Relaxed structures from a DFT study of these cases, among others:
- a bilayer of α-In2Se3-type Ga2S3 (fourfold side down) on α-In2Se3-type Ga2S3 (fourfold side up) in AcBbA BaAcB stacking; sites lettered from the bottom, anions in capitals
- a bilayer of α-In2Se3-type Ga2S3 (fourfold side down) on α-In2Se3-type Ga2S3 (fourfold side up) in AcBbA CbBaC stacking; sites lettered from the bottom, anions in capitals
- a bilayer of α-In2Se3-type Ga2S3 (fourfold side down) on α-In2Se3-type Ga2S3 (fourfold side up) midway between AcBbA BaAcB and AcBbA CbBaC stacking; sites lettered from the bottom, anions in capitals
- a bilayer of α-In2Se3-type Ga2S3 (fourfold side down) on α-In2Se3-type Ga2S3 (fourfold side up) in AcBbA AcCbA stacking; sites lettered from the bottom, anions in capitals
- a bilayer of α-In2Se3-type Ga2S3 (fourfold side down) on α-In2Se3-type Ga2S3 (fourfold side up) sliding from AcBbA BaAcB to AcBbA CbBaC stacking; sites lettered from the bottom, anions in capitals
- a bilayer of α-In2Se3-type Ga2S3 (fourfold side down) on α-In2Se3-type Ga2S3 (fourfold side up) with its upper layer shifted 1/6 of the cell's long diagonal from AcBbA AcCbA stacking; sites lettered from the bottom, anions in capitals
- a bilayer of α-In2Se3-type Ga2S3 (fourfold side down) on α-In2Se3-type Ga2S3 (fourfold side up) with its upper layer shifted 5/12 of the cell's long diagonal from AcBbA AcCbA stacking; sites lettered from the bottom, anions in capitals
- a bilayer of α-In2Se3-type Ga2S3 (fourfold side down) on α-In2Se3-type Ga2S3 (fourfold side up) with its upper layer shifted 7/12 of the cell's long diagonal from AcBbA AcCbA stacking; sites lettered from the bottom, anions in capitals

They can include metastable forms, forms that only their symmetry keeps from distorting, and reference structures, such as a clean host or a free molecule. Many lattices were held, and may come from another functional.

A free-standing sheet (4 Ga and 6 S atoms), relaxed in r2SCAN+rVV10:
10
Lattice="3.1114 -1.7964 0 3.1114 1.7964 0 0 0 30" pbc="T T F"
S 0 0 7.173
Ga 4.149 0 8.303
S 2.074 0 9.846
Ga 2.074 0 12.036
S 0 0 13.079
S 0 0 16.921
Ga 4.149 0 17.964
S 4.149 0 20.154
Ga 2.074 0 21.697
S 0 0 22.827

A free-standing sheet (4 Ga and 6 S atoms), relaxed in r2SCAN+rVV10 with the layers' lateral shift held:
10
Lattice="3.1114 -1.7964 0 3.1114 1.7964 0 0 0 30" pbc="T T F"
S 0.092 0 7.36
Ga 4.25 0 8.489
S 2.09 0 10.037
Ga 1.971 0 12.223
S 6.117 0 13.266
S 1.143 0 16.734
Ga 5.289 0 17.777
S 5.17 0 19.963
Ga 3.01 0 21.511
S 0.945 0 22.64

A free-standing sheet (4 Ga and 6 S atoms), relaxed in r2SCAN+rVV10:
10
Lattice="3.1114 -1.7964 0 3.1114 1.7964 0 0 0 30" pbc="T T F"
S 0 0 7.491
Ga 4.149 0 8.621
S 2.074 0 10.164
Ga 2.074 0 12.354
S 0 0 13.395
S 2.074 0 16.605
Ga 0 0 17.646
S 0 0 19.836
Ga 4.149 0 21.379
S 2.074 0 22.509

A free-standing sheet (4 Ga and 6 S atoms), relaxed in r2SCAN+rVV10 with the layers' lateral shift held:
10
Lattice="3.1114 -1.7964 0 3.1114 1.7964 0 0 0 30" pbc="T T F"
S 6.19 0 7.46
Ga 4.114 0 8.59
S 2.069 0 10.135
Ga 2.11 0 12.324
S 0.036 0 13.366
S 2.557 0 16.634
Ga 0.483 0 17.676
S 0.524 0 19.865
Ga 4.702 0 21.41
S 2.625 0 22.54

A free-standing sheet (4 Ga and 6 S atoms), relaxed in r2SCAN+rVV10 with the layers' lateral shift held:
10
Lattice="3.1114 -1.7964 0 3.1114 1.7964 0 0 0 30" pbc="T T F"
S 6.221 0 7.44
Ga 4.146 0 8.57
S 2.072 0 10.113
Ga 2.078 0 12.303
S 0.002 0 13.345
S 3.109 0 16.655
Ga 1.033 0 17.697
S 1.039 0 19.887
Ga 5.188 0 21.43
S 3.113 0 22.56

A free-standing sheet (4 Ga and 6 S atoms), relaxed in r2SCAN+rVV10 with the layers' lateral shift held:
10
Lattice="3.1114 -1.7964 0 3.1114 1.7964 0 0 0 30" pbc="T T F"
S 0.03 0 7.475
Ga 4.181 0 8.605
S 2.077 0 10.149
Ga 2.043 0 12.338
S 6.189 0 13.38
S 3.664 0 16.62
Ga 1.587 0 17.662
S 1.553 0 19.851
Ga 5.672 0 21.395
S 3.6 0 22.525

A free-standing sheet (4 Ga and 6 S atoms), relaxed in r2SCAN+rVV10:
10
Lattice="3.1114 -1.7964 0 3.1114 1.7964 0 0 0 30" pbc="T T F"
S 0 0 7.507
Ga 4.149 0 8.637
S 2.074 0 10.18
Ga 2.074 0 12.37
S 0 0 13.411
S 4.149 0 16.589
Ga 2.074 0 17.63
S 2.074 0 19.82
Ga 0 0 21.363
S 4.149 0 22.493

A free-standing sheet (4 Ga and 6 S atoms), relaxed in r2SCAN+rVV10 with the layers' lateral shift held:
10
Lattice="3.1114 -1.7964 0 3.1114 1.7964 0 0 0 30" pbc="T T F"
S 6.149 0 7.344
Ga 4.071 0 8.473
S 2.065 0 10.019
Ga 2.152 0 12.208
S 0.082 0 13.25
S 5.104 0 16.75
Ga 3.033 0 17.792
S 3.12 0 19.981
Ga 1.115 0 21.527
S 5.259 0 22.656

A free-standing sheet (4 Ga and 6 S atoms), relaxed in rev-vdW-DF2:
10
Lattice="3.132 -1.8082 0 3.132 1.8082 0 0 0 30" pbc="T T F"
S 0 0 7.157
Ga 4.176 0 8.303
S 2.088 0 9.847
Ga 2.088 0 12.057
S 0 0 13.119
S 0 0 16.881
Ga 4.176 0 17.943
S 4.176 0 20.153
Ga 2.088 0 21.697
S 0 0 22.843

A free-standing sheet (4 Ga and 6 S atoms), relaxed in rev-vdW-DF2 with the layers' lateral shift held:
10
Lattice="3.132 -1.8082 0 3.132 1.8082 0 0 0 30" pbc="T T F"
S 0.089 0 7.331
Ga 4.273 0 8.476
S 2.107 0 10.024
Ga 1.987 0 12.231
S 6.159 0 13.292
S 1.149 0 16.708
Ga 5.321 0 17.769
S 5.201 0 19.976
Ga 3.035 0 21.524
S 0.955 0 22.669

A free-standing sheet (4 Ga and 6 S atoms), relaxed in rev-vdW-DF2:
10
Lattice="3.132 -1.8082 0 3.132 1.8082 0 0 0 30" pbc="T T F"
S 0 0 7.452
Ga 4.176 0 8.598
S 2.088 0 10.142
Ga 2.088 0 12.352
S 0 0 13.413
S 2.088 0 16.587
Ga 0 0 17.648
S 0 0 19.858
Ga 4.176 0 21.402
S 2.088 0 22.548

A free-standing sheet (4 Ga and 6 S atoms), relaxed in rev-vdW-DF2 with the layers' lateral shift held:
10
Lattice="3.132 -1.8082 0 3.132 1.8082 0 0 0 30" pbc="T T F"
S 6.231 0 7.437
Ga 4.141 0 8.583
S 2.082 0 10.127
Ga 2.125 0 12.337
S 0.038 0 13.397
S 2.572 0 16.603
Ga 0.485 0 17.663
S 0.528 0 19.873
Ga 4.733 0 21.417
S 2.643 0 22.563

A free-standing sheet (4 Ga and 6 S atoms), relaxed in rev-vdW-DF2 with the layers' lateral shift held:
10
Lattice="3.132 -1.8082 0 3.132 1.8082 0 0 0 30" pbc="T T F"
S 6.263 0 7.414
Ga 4.175 0 8.56
S 2.086 0 10.104
Ga 2.091 0 12.314
S 0.001 0 13.375
S 3.131 0 16.625
Ga 1.041 0 17.686
S 1.046 0 19.896
Ga 5.221 0 21.44
S 3.133 0 22.586

A free-standing sheet (4 Ga and 6 S atoms), relaxed in rev-vdW-DF2 with the layers' lateral shift held:
10
Lattice="3.132 -1.8082 0 3.132 1.8082 0 0 0 30" pbc="T T F"
S 0.034 0 7.455
Ga 4.213 0 8.6
S 2.094 0 10.145
Ga 2.051 0 12.355
S 6.224 0 13.415
S 3.694 0 16.585
Ga 1.603 0 17.645
S 1.56 0 19.855
Ga 5.705 0 21.4
S 3.62 0 22.545

A free-standing sheet (4 Ga and 6 S atoms), relaxed in rev-vdW-DF2:
10
Lattice="3.132 -1.8082 0 3.132 1.8082 0 0 0 30" pbc="T T F"
S 0 0 7.484
Ga 4.176 0 8.629
S 2.088 0 10.173
Ga 2.088 0 12.384
S 0 0 13.444
S 4.176 0 16.556
Ga 2.088 0 17.616
S 2.088 0 19.827
Ga 0 0 21.371
S 4.176 0 22.516

A free-standing sheet (4 Ga and 6 S atoms), relaxed in rev-vdW-DF2 with the layers' lateral shift held:
10
Lattice="3.132 -1.8082 0 3.132 1.8082 0 0 0 30" pbc="T T F"
S 6.186 0 7.322
Ga 4.094 0 8.467
S 2.076 0 10.014
Ga 2.171 0 12.223
S 0.088 0 13.284
S 5.132 0 16.716
Ga 3.049 0 17.777
S 3.144 0 19.986
Ga 1.126 0 21.533
S 5.298 0 22.678

A free-standing sheet (4 Ga and 6 S atoms), relaxed in optB86b-vdW:
10
Lattice="3.1262 -1.8049 0 3.1262 1.8049 0 0 0 30" pbc="T T F"
S 0 0 7.161
Ga 4.168 0 8.308
S 2.084 0 9.851
Ga 2.084 0 12.059
S 0 0 13.123
S 0 0 16.877
Ga 4.168 0 17.941
S 4.168 0 20.149
Ga 2.084 0 21.692
S 0 0 22.839

A free-standing sheet (4 Ga and 6 S atoms), relaxed in optB86b-vdW with the layers' lateral shift held:
10
Lattice="3.1262 -1.8049 0 3.1262 1.8049 0 0 0 30" pbc="T T F"
S 0.097 0 7.34
Ga 4.274 0 8.487
S 2.107 0 10.034
Ga 1.973 0 12.238
S 6.138 0 13.301
S 1.156 0 16.699
Ga 5.321 0 17.762
S 5.187 0 19.966
Ga 3.02 0 21.513
S 0.945 0 22.66

A free-standing sheet (4 Ga and 6 S atoms), relaxed in optB86b-vdW:
10
Lattice="3.1262 -1.8049 0 3.1262 1.8049 0 0 0 30" pbc="T T F"
S 0 0 7.452
Ga 4.168 0 8.599
S 2.084 0 10.142
Ga 2.084 0 12.35
S 0 0 13.412
S 2.084 0 16.588
Ga 0 0 17.65
S 0 0 19.858
Ga 4.168 0 21.401
S 2.084 0 22.548

A free-standing sheet (4 Ga and 6 S atoms), relaxed in optB86b-vdW with the layers' lateral shift held:
10
Lattice="3.1262 -1.8049 0 3.1262 1.8049 0 0 0 30" pbc="T T F"
S 6.22 0 7.439
Ga 4.133 0 8.586
S 2.078 0 10.129
Ga 2.121 0 12.337
S 0.037 0 13.399
S 2.568 0 16.601
Ga 0.484 0 17.663
S 0.527 0 19.871
Ga 4.724 0 21.414
S 2.638 0 22.561

A free-standing sheet (4 Ga and 6 S atoms), relaxed in optB86b-vdW with the layers' lateral shift held:
10
Lattice="3.1262 -1.8049 0 3.1262 1.8049 0 0 0 30" pbc="T T F"
S 6.251 0 7.418
Ga 4.167 0 8.565
S 2.082 0 10.108
Ga 2.087 0 12.316
S 0.001 0 13.378
S 3.125 0 16.622
Ga 1.039 0 17.684
S 1.044 0 19.892
Ga 5.212 0 21.435
S 3.127 0 22.582

A free-standing sheet (4 Ga and 6 S atoms), relaxed in optB86b-vdW with the layers' lateral shift held:
10
Lattice="3.1262 -1.8049 0 3.1262 1.8049 0 0 0 30" pbc="T T F"
S 0.034 0 7.454
Ga 4.205 0 8.601
S 2.09 0 10.144
Ga 2.047 0 12.352
S 6.213 0 13.415
S 3.687 0 16.585
Ga 1.6 0 17.648
S 1.557 0 19.856
Ga 5.695 0 21.399
S 3.613 0 22.546

A free-standing sheet (4 Ga and 6 S atoms), relaxed in optB86b-vdW:
10
Lattice="3.1262 -1.8049 0 3.1262 1.8049 0 0 0 30" pbc="T T F"
S 0 0 7.489
Ga 4.168 0 8.636
S 2.084 0 10.179
Ga 2.084 0 12.387
S 0 0 13.449
S 4.168 0 16.551
Ga 2.084 0 17.613
S 2.084 0 19.821
Ga 0 0 21.364
S 4.168 0 22.511

A free-standing sheet (4 Ga and 6 S atoms), relaxed in optB86b-vdW with the layers' lateral shift held:
10
Lattice="3.1262 -1.8049 0 3.1262 1.8049 0 0 0 30" pbc="T T F"
S 6.174 0 7.327
Ga 4.086 0 8.474
S 2.07 0 10.02
Ga 2.169 0 12.226
S 0.09 0 13.289
S 5.121 0 16.711
Ga 3.041 0 17.774
S 3.14 0 19.98
Ga 1.125 0 21.526
S 5.289 0 22.673

A free-standing sheet (4 Ga and 6 S atoms), relaxed in LDA:
10
Lattice="3.0781 -1.7772 0 3.0781 1.7772 0 0 0 29" pbc="T T F"
S 0 0 6.74
Ga 4.104 0 7.874
S 2.052 0 9.386
Ga 2.052 0 11.568
S 0 0 12.618
S 0 0 16.382
Ga 4.104 0 17.432
S 4.104 0 19.614
Ga 2.052 0 21.126
S 0 0 22.26

A free-standing sheet (4 Ga and 6 S atoms), relaxed in LDA with the layers' lateral shift held:
10
Lattice="3.0781 -1.7772 0 3.0781 1.7772 0 0 0 29" pbc="T T F"
S 0.057 0 6.921
Ga 4.165 0 8.055
S 2.066 0 9.568
Ga 1.987 0 11.749
S 6.089 0 12.799
S 1.093 0 16.201
Ga 5.195 0 17.251
S 5.116 0 19.432
Ga 3.017 0 20.945
S 0.969 0 22.079

A free-standing sheet (4 Ga and 6 S atoms), relaxed in LDA:
10
Lattice="3.0781 -1.7772 0 3.0781 1.7772 0 0 0 29" pbc="T T F"
S 0 0 7.09
Ga 4.104 0 8.224
S 2.052 0 9.735
Ga 2.052 0 11.917
S 0 0 12.966
S 2.052 0 16.034
Ga 0 0 17.083
S 0 0 19.265
Ga 4.104 0 20.776
S 2.052 0 21.91

A free-standing sheet (4 Ga and 6 S atoms), relaxed in LDA with the layers' lateral shift held:
10
Lattice="3.0781 -1.7772 0 3.0781 1.7772 0 0 0 29" pbc="T T F"
S 6.13 0 7.062
Ga 4.077 0 8.196
S 2.046 0 9.708
Ga 2.082 0 11.89
S 0.03 0 12.94
S 2.535 0 16.06
Ga 0.483 0 17.11
S 0.519 0 19.292
Ga 4.645 0 20.804
S 2.591 0 21.938

A free-standing sheet (4 Ga and 6 S atoms), relaxed in LDA with the layers' lateral shift held:
10
Lattice="3.0781 -1.7772 0 3.0781 1.7772 0 0 0 29" pbc="T T F"
S 6.154 0 7.042
Ga 4.101 0 8.176
S 2.05 0 9.688
Ga 2.057 0 11.87
S 0.003 0 12.919
S 3.075 0 16.081
Ga 1.021 0 17.13
S 1.029 0 19.312
Ga 5.133 0 20.824
S 3.081 0 21.958

A free-standing sheet (4 Ga and 6 S atoms), relaxed in LDA with the layers' lateral shift held:
10
Lattice="3.0781 -1.7772 0 3.0781 1.7772 0 0 0 29" pbc="T T F"
S 0.019 0 7.072
Ga 4.124 0 8.206
S 2.057 0 9.718
Ga 2.032 0 11.9
S 6.133 0 12.95
S 3.614 0 16.05
Ga 1.559 0 17.1
S 1.535 0 19.282
Ga 5.623 0 20.794
S 3.572 0 21.928

A free-standing sheet (4 Ga and 6 S atoms), relaxed in LDA:
10
Lattice="3.0781 -1.7772 0 3.0781 1.7772 0 0 0 29" pbc="T T F"
S 0 0 7.123
Ga 4.104 0 8.257
S 2.052 0 9.769
Ga 2.052 0 11.951
S 0 0 13.001
S 4.104 0 15.999
Ga 2.052 0 17.049
S 2.052 0 19.231
Ga 0 0 20.743
S 4.104 0 21.877

A free-standing sheet (4 Ga and 6 S atoms), relaxed in LDA with the layers' lateral shift held:
10
Lattice="3.0781 -1.7772 0 3.0781 1.7772 0 0 0 29" pbc="T T F"
S 6.109 0 6.916
Ga 4.054 0 8.05
S 2.043 0 9.562
Ga 2.104 0 11.744
S 0.055 0 12.793
S 5.075 0 16.207
Ga 3.026 0 17.256
S 3.087 0 19.438
Ga 1.076 0 20.95
S 5.178 0 22.084

A free-standing sheet (4 Ga and 6 S atoms), relaxed in r2SCAN+rVV10 with the layers' lateral shift held:
10
Lattice="3.1114 -1.7964 0 3.1114 1.7964 0 0 0 30" pbc="T T F"
S 3.106 1.733 7.413
Ga 4.142 -0.069 8.543
S 2.072 -0.008 10.088
Ga 2.082 0.069 12.277
S 3.118 -1.725 13.318
S 3.105 0.378 16.682
Ga 1.03 0.38 17.723
S 1.039 0.457 19.912
Ga 5.192 0.518 21.457
S 3.116 0.513 22.587
